Relaxed surfaces of HfSc4As4SiO20 (Imma)

Miller indices refer to the conventional cell with roughly a = 6.7 Å, b = 6.7 Å, c = 30.5 Å. A slab's termination, or an adsorbate's site, needn't be the most stable one. Unless it was free, the lattice is the bulk crystal's, which may come from another functional.

A (011) slab (16 As, 4 Hf, 80 O, 16 Sc and 4 Si atoms), relaxed in r2SCAN with the first 54 atoms held:
120
Lattice="6.6824 0 0 3.3412 15.6304 0 0 0 29.3298" pbc="T T F"
O 1.217 3.66 11.798
O 5.466 3.66 11.798
Sc 3.341 3.2 11.899
Hf 6.682 1.824 12.201
O 2.07 1.362 12.302
O 4.612 1.362 12.302
Si 3.341 0.335 12.527
O 6.682 6.153 12.544
O 3.341 5.44 12.695
O 3.341 9.309 12.704
O 6.682 8.65 12.849
As 3.341 14.452 12.859
Sc 6.682 13.131 13.148
O 4.59 13.39 13.091
O 8.774 13.39 13.091
Sc 3.341 11.436 13.52
O 5.416 11.096 13.594
O 7.949 11.096 13.594
O 6.682 0.225 13.818
As 6.682 10.026 13.828
O 3.341 3.293 14.036
O 6.682 15.201 13.962
O 6.682 2.639 14.18
As 3.341 8.468 14.17
O 2.075 7.399 14.404
O 4.607 7.399 14.404
Sc 6.682 7.059 14.479
O 1.249 5.104 14.907
O 5.433 5.104 14.907
Sc 3.341 5.364 14.85
As 6.682 4.043 15.14
O 3.341 9.845 15.149
O 6.682 9.186 15.294
O 6.682 13.055 15.304
Si 3.341 2.529 15.471
O 3.341 12.342 15.454
O 2.07 1.502 15.696
O 4.612 1.502 15.696
Hf 6.682 1.041 15.797
Sc 6.682 15.295 16.099
O 4.558 14.835 16.2
O 8.807 14.835 16.2
O 3.341 3.823 16.455
As 3.341 13.679 16.453
O 6.682 3.169 16.598
O 6.682 7.045 16.615
O 3.341 6.334 16.776
As 6.682 12.238 16.769
O 5.43 11.126 17.012
O 7.935 11.126 17.012
Sc 3.341 10.669 17.112
Sc 6.682 9.258 17.422
O 2.089 8.801 17.522
O 4.594 8.801 17.522
O 3.341 1.707 7.585
O 6.682 0.98 7.728
O 1.316 3.497 8.262
O 5.366 3.497 8.262
As 6.682 2.517 8.473
Sc 3.341 3.465 8.476
O 6.682 11.683 8.752
Si 3.341 0.891 8.949
O 3.341 10.708 8.936
O 5.442 15.479 9.174
O 7.923 15.479 9.174
Hf 3.341 15.253 9.305
O 4.541 13.315 9.539
O 8.824 13.315 9.539
As 3.341 12.126 9.796
Sc 6.682 13.713 9.752
O 3.341 2.159 10.022
O 6.682 1.727 10.069
O 6.682 5.714 10.074
As 6.682 10.76 10.129
O 3.341 4.873 10.186
O 5.457 9.588 10.375
O 7.908 9.588 10.375
Sc 3.341 9.315 10.633
O 2.112 7.366 10.892
O 4.57 7.366 10.892
Sc 6.682 7.753 10.982
As 3.341 6.224 11.185
O 6.682 12.054 11.253
O 3.341 11.449 11.362
O 3.341 15.318 11.401
As 6.682 4.828 11.475
O 6.682 14.63 11.58
O 6.682 13.616 17.737
As 3.341 7.677 17.834
O 6.682 1.143 17.941
O 3.341 12.883 17.919
O 3.341 0.579 18.002
As 6.682 6.292 18.13
Sc 3.341 4.697 18.271
O 1.199 5.117 18.433
O 5.483 5.117 18.433
Hf 6.682 3.218 18.689
O 2.104 2.915 18.873
O 4.579 2.915 18.873
Si 3.341 1.825 19.085
O 6.682 7.625 19.144
O 3.341 6.766 19.228
O 3.341 10.723 19.246
O 6.682 10.339 19.349
As 6.682 0.4 19.529
Sc 6.682 14.744 19.586
O 4.573 14.934 19.752
O 8.792 14.934 19.752
Sc 3.341 12.801 20.026
O 5.431 12.761 20.226
O 7.934 12.761 20.226
O 6.682 1.892 20.317
O 3.341 0.957 20.425
As 6.682 11.674 20.472
As 3.341 9.966 20.818
Sc 6.682 8.952 20.856
O 2.002 8.982 21.048
O 4.681 8.982 21.048
O 3.341 11.443 21.629
O 6.682 10.773 21.867

A (101) slab (16 As, 4 Hf, 80 O, 16 Sc and 4 Si atoms), relaxed in r2SCAN:
120
Lattice="6.6911 0 0 -3.3456 15.6294 0 0 0 28.0749" pbc="T T F"
O 5.018 5.115 7.436
O 3.723 1.091 7.615
O 6.313 1.091 7.615
O 1.673 5.97 7.701
Sc 1.673 1.179 8.211
Sc 5.018 3.186 8.194
Si 5.018 0.407 8.278
O 0.406 3.441 8.338
O 2.939 3.441 8.338
As 1.673 4.538 8.564
O -1.673 11 8.766
As 5.018 5.963 8.878
O 1.673 11.871 8.949
O 1.673 14.583 8.901
O -1.673 15.066 8.976
O -0.446 7.097 9.143
O 3.791 7.097 9.143
Sc 1.673 7.357 9.354
O 0.437 9.314 9.546
O 2.908 9.314 9.546
Sc -1.673 8.99 9.704
O 5.018 1.547 9.757
As 1.673 10.444 9.817
O 5.018 4.594 9.934
O 1.673 5.286 10.12
O 1.673 1.515 10.236
As -1.673 11.895 10.157
O -0.438 13.026 10.487
O 3.783 13.026 10.487
Hf 1.673 13.35 10.545
Hf -1.673 14.918 10.931
As 5.018 0.707 11.241
O 0.407 15.241 11.204
O 2.938 15.241 11.204
O -1.673 10.61 11.262
O 1.673 11.212 11.348
O 1.673 7.452 11.443
O -1.673 8.174 11.571
As 1.673 2.354 11.688
O 0.399 3.434 11.838
O 2.946 3.434 11.838
Sc 5.018 3.95 11.985
Sc 1.673 5.327 12.241
O -0.427 5.735 12.33
O 3.772 5.735 12.33
O 5.018 1.786 12.49
O 1.673 0.945 12.605
As 5.018 6.846 12.571
O 1.673 13.376 12.706
As 1.673 8.308 12.909
O -1.673 14.012 12.902
O 0.397 9.362 13.144
O 2.949 9.362 13.144
Sc -1.673 9.973 13.285
Sc 1.673 11.372 13.549
O -0.455 11.682 13.742
O 3.801 11.682 13.742
O 1.673 6.922 13.885
Si -1.673 12.76 13.94
O 5.018 3.732 14.026
O 5.018 7.612 14.049
Si 1.673 14.213 14.135
O 1.673 4.422 14.19
O 0.455 15.291 14.333
O 2.89 15.291 14.333
Sc -1.673 15.601 14.526
Sc 5.018 1.371 14.79
O 0.397 1.982 14.931
O 2.949 1.982 14.931
As 1.673 3.036 15.165
O 1.673 12.962 15.173
O -1.673 13.597 15.369
As 5.018 4.498 15.504
O 1.673 10.399 15.47
O -1.673 9.558 15.585
O -0.427 5.609 15.745
O 3.772 5.609 15.745
Sc 1.673 6.017 15.834
Sc 5.018 7.394 16.09
O 0.399 7.91 16.237
O 2.946 7.91 16.237
As 1.673 8.99 16.387
O 5.018 3.17 16.504
O 1.673 3.892 16.632
O 1.673 0.132 16.727
O 5.018 0.734 16.813
As -1.673 10.637 16.834
O -0.407 11.732 16.871
O 3.753 11.732 16.871
Hf 1.673 12.055 17.144
Hf -1.673 13.623 17.53
O 0.438 13.948 17.588
O 2.908 13.948 17.588
O 1.673 9.829 17.839
As 1.673 15.079 17.918
O 1.673 6.058 17.954
O 5.018 6.75 18.141
As 1.673 0.899 18.258
O -1.673 9.797 18.317
Sc 5.018 2.354 18.37
O 0.437 2.03 18.529
O 2.908 2.03 18.529
Sc 1.673 3.987 18.721
O -0.446 4.247 18.932
O 3.791 4.247 18.932
O 1.673 11.907 19.099
O -1.673 15.103 19.125
As 5.018 5.381 19.197
O -1.673 12.391 19.173
O 5.018 0.344 19.309
As 1.673 6.806 19.511
O 0.406 7.903 19.737
O 2.939 7.903 19.737
Si -1.673 10.937 19.797
Sc -1.673 8.158 19.881
Sc 1.673 10.165 19.864
O 1.673 5.374 20.373
O -0.378 10.252 20.46
O 3.723 10.252 20.46
O 5.018 6.229 20.638

A (110) slab (24 As, 6 Hf, 120 O, 24 Sc and 6 Si atoms), relaxed in r2SCAN:
180
Lattice="9.4565 0 0 -4.7282 15.2681 0 0 0 28.6194" pbc="T T F"
O 6.505 2.403 7.444
O 5.195 5.071 7.412
O 0.576 8.155 7.357
O 6.596 8.615 7.441
O 1.898 11.736 7.371
O 0.533 14.371 7.421
O 0.541 1.943 7.525
O 1.832 5.481 7.462
O 5.227 11.237 7.452
O -2.9 14.7 7.587
As 5.887 3.796 8.247
As 1.186 6.824 8.236
As 1.173 12.982 8.209
As 5.925 9.947 8.264
Si 1.193 0.707 8.368
Sc 1.272 3.534 8.45
Sc 5.894 6.927 8.506
Sc 1.195 9.822 8.457
Hf 5.805 0.754 8.605
Sc -3.448 13.057 8.551
O 4.926 2.706 9.227
O 6.913 4.775 9.195
O 2.191 7.906 9.168
O 4.93 8.874 9.212
O -2.526 10.943 9.239
O 0.181 12 9.163
O 2.126 14.09 9.211
O 2.174 1.711 9.273
O 0.114 6 9.255
O -4.553 15.065 9.347
O -0.244 9.474 9.84
O 7.362 1.161 9.91
O -0.23 3.38 9.876
O 2.63 4.185 9.928
O 4.45 6.414 9.886
O -2.154 7.312 9.929
O 2.628 10.35 9.86
O 4.42 12.609 9.904
O 4.422 0.282 9.953
O -2.089 13.439 9.999
Sc -1.178 5.39 10.709
Sc 3.545 8.356 10.722
Sc -1.157 11.58 10.742
Sc 3.533 2.207 10.807
As 8.295 2.317 10.758
As 3.541 5.302 10.784
As -1.183 8.423 10.764
As 3.545 11.43 10.752
Hf 3.531 14.493 10.757
Si -1.205 14.495 10.862
O 7.416 3.406 11.634
O 2.662 6.452 11.645
O 4.43 10.333 11.639
O 2.684 12.601 11.619
O 2.637 0.29 11.727
O -0.327 1.153 11.662
O 4.422 4.198 11.684
O -0.329 7.302 11.675
O -2.038 9.551 11.65
O -0.3 13.449 11.689
O 5.049 1.816 12.247
O 0.294 4.933 12.221
O 6.796 5.721 12.219
O 5.048 7.973 12.212
O 2.069 8.811 12.224
O 0.321 11.057 12.203
O -2.661 11.862 12.244
O 2.075 14.97 12.225
O 2.022 2.65 12.276
O 5.03 14.12 12.257
Si 5.92 0.76 13.125
Sc 5.928 3.672 13.126
As 1.168 3.841 13.132
As 5.919 6.836 13.112
Sc 1.18 6.911 13.128
Sc 5.914 9.87 13.118
As 1.193 9.951 13.114
As -3.547 12.952 13.126
Sc 1.202 13.079 13.129
Hf 1.161 0.769 13.152
O 6.795 1.816 13.997
O 0.311 2.664 14.004
O 2.071 4.931 14.018
O 5.018 5.762 14.03
O 6.81 7.972 13.994
O 0.305 8.827 14.012
O 2.075 11.065 14.007
O 5.022 11.864 14.009
O -2.675 14.116 14.011
O 0.294 14.981 14.026
O 9.169 0.287 14.594
O 2.681 1.152 14.608
O 4.441 3.404 14.61
O 7.388 4.203 14.613
O -0.299 6.441 14.608
O 2.653 7.296 14.625
O 4.445 9.506 14.589
O -2.064 10.337 14.601
O -0.305 12.604 14.615
O 2.668 13.452 14.622
Sc 8.261 2.189 15.491
As 3.553 2.316 15.493
As -1.187 5.317 15.506
Sc 3.549 5.398 15.501
Sc -1.174 8.357 15.491
As 3.544 8.432 15.507
As -1.162 11.427 15.488
Sc 3.535 11.596 15.493
Hf -1.155 14.499 15.468
Si 3.543 14.508 15.494
O -2.015 12.618 16.343
O 7.388 0.298 16.395
O 4.433 1.148 16.362
O 2.667 3.407 16.376
O -0.315 4.211 16.416
O 7.393 6.457 16.396
O 4.414 7.295 16.407
O 2.666 9.547 16.4
O -0.287 10.335 16.399
O 4.414 13.452 16.372
O 0.306 1.819 16.93
O 0.335 7.967 16.945
O 5.041 11.07 16.936
O -2.631 14.978 16.893
O 6.778 2.668 17
O 5.032 4.935 16.981
O 2.044 5.717 16.969
O -2.656 8.816 16.974
O 2.047 11.862 16.985
O 0.333 14.115 16.958
Si 1.211 0.773 17.758
As 5.922 9.966 17.835
Sc -3.527 13.061 17.812
Hf 5.931 0.775 17.863
Sc 1.163 3.688 17.878
As 5.918 3.838 17.868
As 1.189 6.845 17.855
Sc 5.917 6.913 17.898
Sc 1.184 9.878 17.911
As 1.167 12.951 17.862
O 2.096 1.83 18.621
O 5.043 2.659 18.716
O 2.16 7.956 18.691
O 5.013 8.854 18.733
O -2.624 11.083 18.692
O 0.236 11.888 18.744
O 2.101 14.107 18.71
O -4.416 14.986 18.666
O 6.834 4.919 18.759
O 0.25 5.795 18.779
O 4.56 0.203 19.272
O -2.168 13.557 19.346
O 7.336 1.179 19.408
O 2.532 4.325 19.38
O 4.533 6.394 19.408
O -0.107 9.268 19.364
O 2.55 10.493 19.424
O 4.536 12.562 19.392
O -0.174 3.269 19.456
O -2.185 7.362 19.452
Hf 3.658 14.514 20.015
Sc 3.454 2.211 20.068
Sc 3.568 8.341 20.113
Sc -1.189 5.446 20.163
Sc -1.266 11.735 20.169
Si -1.187 14.561 20.252
As 8.289 2.286 20.41
As 3.537 5.321 20.355
As -1.18 8.444 20.384
As 3.576 11.472 20.372
O 2.906 0.569 21.032
O -0.535 13.325 21.095
O 8.929 0.897 21.198
O 7.565 3.532 21.249
O 4.236 4.031 21.168
O 2.867 6.653 21.179
O -1.825 9.787 21.158
O 4.267 10.197 21.207
O 2.958 12.865 21.176
O -0.57 7.113 21.263

A (013) slab (16 As, 4 Hf, 80 O, 16 Sc and 4 Si atoms), relaxed in r2SCAN with the first 48 atoms held:
120
Lattice="6.6824 0 0 3.3412 18.2716 0 0 0 27.445" pbc="T T F"
As 6.682 1.393 11.633
O 3.341 15.618 11.787
O 6.682 4.8 11.917
Hf 6.682 7.073 11.903
O 4.607 13.068 11.966
O 8.757 13.068 11.966
O 2.07 6.678 12.163
O 4.612 6.678 12.163
Sc 6.682 12.777 12.158
O 6.682 15.054 12.158
O 3.341 4.239 12.284
As 3.341 0.161 12.444
Si 3.341 5.8 12.74
O 3.341 1.78 12.883
O 3.341 9.102 13.091
Sc 3.341 11.327 13.111
O 5.43 17.482 13.069
O 7.935 17.482 13.069
O 6.682 1.174 13.287
O 5.433 11.105 13.257
O 7.931 11.105 13.257
Sc 3.341 17.09 13.326
O 6.682 8.543 13.46
As 6.682 4.505 13.591
As 6.682 10.197 13.854
O 6.682 6.159 13.985
Sc 6.682 15.883 14.119
O 1.249 3.597 14.188
O 5.433 3.597 14.188
O 6.682 13.528 14.158
Sc 3.341 3.375 14.334
O 3.341 5.6 14.354
O 4.594 15.492 14.376
O 8.771 15.492 14.376
O 3.341 12.922 14.562
Si 3.341 8.902 14.705
As 3.341 14.541 15.001
O 3.341 10.463 15.161
Sc 6.682 1.925 15.287
O 2.07 8.023 15.282
O 4.612 8.023 15.282
O 3.341 17.919 15.287
O 2.075 1.634 15.479
O 4.607 1.634 15.479
Hf 6.682 7.629 15.542
O 6.682 9.902 15.528
O 6.682 17.355 15.658
As 6.682 13.309 15.812
O 3.341 5.366 7.586
O 5.365 7.262 7.587
O 7.999 7.262 7.587
Sc 3.341 7.348 7.839
O 6.682 4.728 7.988
As 6.682 6.429 8.132
O 6.682 9.834 8.581
O 4.687 11.709 8.703
O 8.678 11.709 8.703
O 3.341 9.226 8.843
Sc 6.682 11.969 8.878
Si 3.341 5.073 9.144
As 3.341 10.872 9.272
O 2.1 4.166 9.717
O 4.582 4.166 9.717
O 3.341 6.627 9.732
O 3.341 14.247 9.677
O 5.351 16.155 9.834
O 8.013 16.155 9.834
O 6.682 6.247 9.921
Sc 3.341 16.341 9.93
Hf 6.682 4.059 9.957
O 6.682 13.701 10.001
As 6.682 9.553 10.199
As 6.682 15.359 10.447
O 3.341 0.478 10.802
O 6.682 11.164 10.778
O 1.206 2.357 10.941
O 5.477 2.357 10.941
Sc 3.341 2.746 10.918
O 5.458 8.619 10.899
O 7.907 8.619 10.899
O 3.341 10.63 10.968
Sc 3.341 8.268 11.144
O 3.341 18.079 11.095
As 3.341 13.941 11.311
As 3.341 0.761 16.134
Sc 3.341 6.433 16.301
O 6.682 14.895 16.35
O 3.341 4.071 16.477
O 1.224 6.083 16.546
O 5.458 6.083 16.546
Sc 3.341 11.955 16.527
O 5.477 12.345 16.504
O 7.888 12.345 16.504
O 3.341 14.224 16.643
O 6.682 3.538 16.667
As 3.341 17.614 16.998
As 6.682 5.149 17.246
O 6.682 1.001 17.444
O 6.682 8.455 17.524
Hf 6.682 10.643 17.488
Sc 6.682 16.633 17.515
O 4.672 16.819 17.611
O 8.693 16.819 17.611
O 3.341 8.075 17.713
O 2.1 10.535 17.728
O 4.582 10.535 17.728
O 3.341 0.454 17.768
As 3.341 3.83 18.173
Si 3.341 9.629 18.301
Sc 6.682 2.733 18.567
O 3.341 5.475 18.602
O 1.996 2.993 18.742
O 4.687 2.993 18.742
O 6.682 4.868 18.864
As 6.682 8.272 19.313
O 6.682 9.974 19.457
Sc 3.341 7.354 19.606
O 5.365 7.44 19.858
O 7.999 7.44 19.858
O 3.341 9.336 19.859
